Relaxed crystal structures

NbS (Pnma), relaxed in r2SCAN:
{"group": "Pnma", "cell": {"a": 6.449, "b": 3.33, "c": 5.975}, "sites": [["Nb", "4c", 0.0104, 0.25, 0.1973], ["S", "4c", 0.2188, 0.25, 0.5767]]}

NbSiTe (P4/nmm), relaxed in r2SCAN:
{"group": "P4/nmm", "origin": 2, "cell": {"a": 3.543, "c": 10.381}, "sites": [["Si", "2a", 0.75, 0.25, 0], ["Nb", "2c", 0.25, 0.25, 0.1896], ["Te", "2c", 0.25, 0.25, 0.6719]]}

Nb2Si2SbTe (P4mm), relaxed in r2SCAN:
{"group": "P4mm", "cell": {"a": 3.684, "c": 8.294}, "sites": [["Si", "2c", 0.5, 0, 0], ["Nb", "1a", 0, 0, 0.2352], ["Sb", "1b", 0.5, 0.5, 0.371], ["Nb", "1b", 0.5, 0.5, 0.7642], ["Te", "1a", 0, 0, 0.621]]}

HfNbS (P4/nmm), relaxed in r2SCAN:
{"group": "P4/nmm", "origin": 2, "cell": {"a": 3.456, "c": 9.155}, "sites": [["Nb", "2c", 0.25, 0.25, 0.0774], ["Hf", "2c", 0.25, 0.25, 0.7226], ["S", "2c", 0.25, 0.25, 0.3704]]}

Hf2Nb3S2 (I4/mmm), relaxed in r2SCAN:
{"group": "I4/mmm", "cell": {"a": 3.426, "c": 21.746}, "sites": [["Nb", "2a", 0, 0, 0], ["Nb", "4e", 0, 0, 0.4291], ["Hf", "4e", 0, 0, 0.1552], ["S", "4e", 0, 0, 0.3044]]}

HfNb2S (P4/nmm), relaxed in r2SCAN:
{"group": "P4/nmm", "origin": 2, "cell": {"a": 3.408, "c": 12.645}, "sites": [["Nb", "2c", 0.25, 0.25, 0.0653], ["Nb", "2c", 0.25, 0.25, 0.8133], ["Hf", "2c", 0.25, 0.25, 0.3294], ["S", "2c", 0.25, 0.25, 0.5986]]}

HfNb3S2 (Pmma), relaxed in r2SCAN:
{"group": "Pmma", "cell": {"a": 4.782, "b": 4.787, "c": 9.573}, "sites": [["Hf", "2e", 0.25, 0, 0.2675], ["Nb", "2f", 0.25, 0.5, 0.7423], ["Nb", "2e", 0.25, 0, 0.9217], ["Nb", "2f", 0.25, 0.5, 0.0782], ["S", "2e", 0.25, 0, 0.6396], ["S", "2f", 0.25, 0.5, 0.3607]]}

Nb4BiSe (P4mm), relaxed in r2SCAN:
{"group": "P4mm", "cell": {"a": 3.43, "c": 10.773}, "sites": [["Nb", "1a", 0, 0, 0.0737], ["Nb", "1b", 0.5, 0.5, 0.2272], ["Se", "1a", 0, 0, 0.3348], ["Bi", "1b", 0.5, 0.5, 0.6276], ["Nb", "1a", 0, 0, 0.7889], ["Nb", "1b", 0.5, 0.5, 0.9299]]}

HfNb3BiS (P4mm), relaxed in r2SCAN:
{"group": "P4mm", "cell": {"a": 3.474, "c": 10.003}, "sites": [["Nb", "1a", 0, 0, 0.0725], ["Hf", "1b", 0.5, 0.5, 0.2604], ["S", "1a", 0, 0, 0.3367], ["Bi", "1b", 0.5, 0.5, 0.6059], ["Nb", "1a", 0, 0, 0.7751], ["Nb", "1b", 0.5, 0.5, 0.9271]]}

HfNb3TeS (P4mm), relaxed in r2SCAN:
{"group": "P4mm", "cell": {"a": 3.473, "c": 9.846}, "sites": [["Nb", "1a", 0, 0, 0.073], ["Hf", "1b", 0.5, 0.5, 0.2616], ["S", "1a", 0, 0, 0.3414], ["Te", "1b", 0.5, 0.5, 0.6147], ["Nb", "1a", 0, 0, 0.7638], ["Nb", "1b", 0.5, 0.5, 0.9253]]}

HfNb3S2 (P4mm), relaxed in MS2:
{"group": "P4mm", "cell": {"a": 3.373, "c": 9.351}, "sites": [["Nb", "1a", 0, 0, 0.079], ["Hf", "1b", 0.5, 0.5, 0.2731], ["S", "1a", 0, 0, 0.3696], ["S", "1b", 0.5, 0.5, 0.636], ["Nb", "1a", 0, 0, 0.7381], ["Nb", "1b", 0.5, 0.5, 0.9204]]}

HfTaNb2S2 (P4mm), relaxed in MS2:
{"group": "P4mm", "cell": {"a": 3.371, "c": 9.303}, "sites": [["Ta", "1a", 0, 0, 0.079], ["Hf", "1b", 0.5, 0.5, 0.2745], ["S", "1a", 0, 0, 0.37], ["S", "1b", 0.5, 0.5, 0.6343], ["Nb", "1a", 0, 0, 0.7382], ["Nb", "1b", 0.5, 0.5, 0.9198]]}

Hf5Nb7TeS5 (P4mm), relaxed in r2SCAN:
{"group": "P4mm", "cell": {"a": 3.465, "c": 28.022}, "sites": [["Nb", "1a", 0, 0, 0.0257], ["Hf", "1b", 0.5, 0.5, 0.0911], ["S", "1a", 0, 0, 0.121], ["S", "1b", 0.5, 0.5, 0.2033], ["Hf", "1a", 0, 0, 0.2333], ["Nb", "1b", 0.5, 0.5, 0.2987], ["Nb", "1a", 0, 0, 0.3493], ["Hf", "1b", 0.5, 0.5, 0.4148], ["S", "1a", 0, 0, 0.4447], ["S", "1b", 0.5, 0.5, 0.527], ["Hf", "1a", 0, 0, 0.5566], ["Nb", "1b", 0.5, 0.5, 0.6224], ["Nb", "1a", 0, 0, 0.6725], ["Hf", "1b", 0.5, 0.5, 0.7387], ["S", "1a", 0, 0, 0.7671], ["Te", "1b", 0.5, 0.5, 0.8642], ["Nb", "1a", 0, 0, 0.9165], ["Nb", "1b", 0.5, 0.5, 0.9733]]}

HfNb2MoS2 (P4mm), relaxed in MS2:
{"group": "P4mm", "cell": {"a": 3.349, "c": 9.356}, "sites": [["Mo", "1a", 0, 0, 0.077], ["Hf", "1b", 0.5, 0.5, 0.2581], ["S", "1a", 0, 0, 0.3611], ["S", "1b", 0.5, 0.5, 0.6404], ["Nb", "1a", 0, 0, 0.7378], ["Nb", "1b", 0.5, 0.5, 0.9237]]}

HfNb2S2 (I4mm), relaxed in MS2:
{"group": "I4mm", "cell": {"a": 3.381, "c": 15.616}, "sites": [["Nb", "2a", 0, 0, 0], ["S", "2a", 0, 0, 0.1707], ["Nb", "2a", 0, 0, 0.3956], ["Hf", "2a", 0, 0, 0.6107], ["S", "2a", 0, 0, 0.8333]]}

Hf3Nb5S4 (C2/m), relaxed in r2SCAN:
{"group": "C2/m", "cell": {"a": 9.658, "b": 9.659, "c": 9.42, "beta": 89.82}, "sites": [["Nb", "4i", 0.1244, 0, 0.0789], ["Nb", "4i", 0.6257, 0, 0.0762], ["Nb", "8j", 0.3752, 0.2505, 0.078], ["Nb", "4i", 0.1237, 0, 0.7403], ["Hf", "4i", 0.625, 0, 0.7298], ["Hf", "8j", 0.3745, 0.2502, 0.7289], ["S", "4i", 0.1219, 0, 0.364], ["S", "4i", 0.6286, 0, 0.3637], ["S", "8j", 0.3752, 0.2535, 0.3644]]}

HfNbS (P4/nmm), relaxed in MS2:
{"group": "P4/nmm", "origin": 2, "cell": {"a": 3.438, "c": 9.059}, "sites": [["Nb", "2c", 0.25, 0.25, 0.0782], ["Hf", "2c", 0.25, 0.25, 0.7215], ["S", "2c", 0.25, 0.25, 0.3742]]}
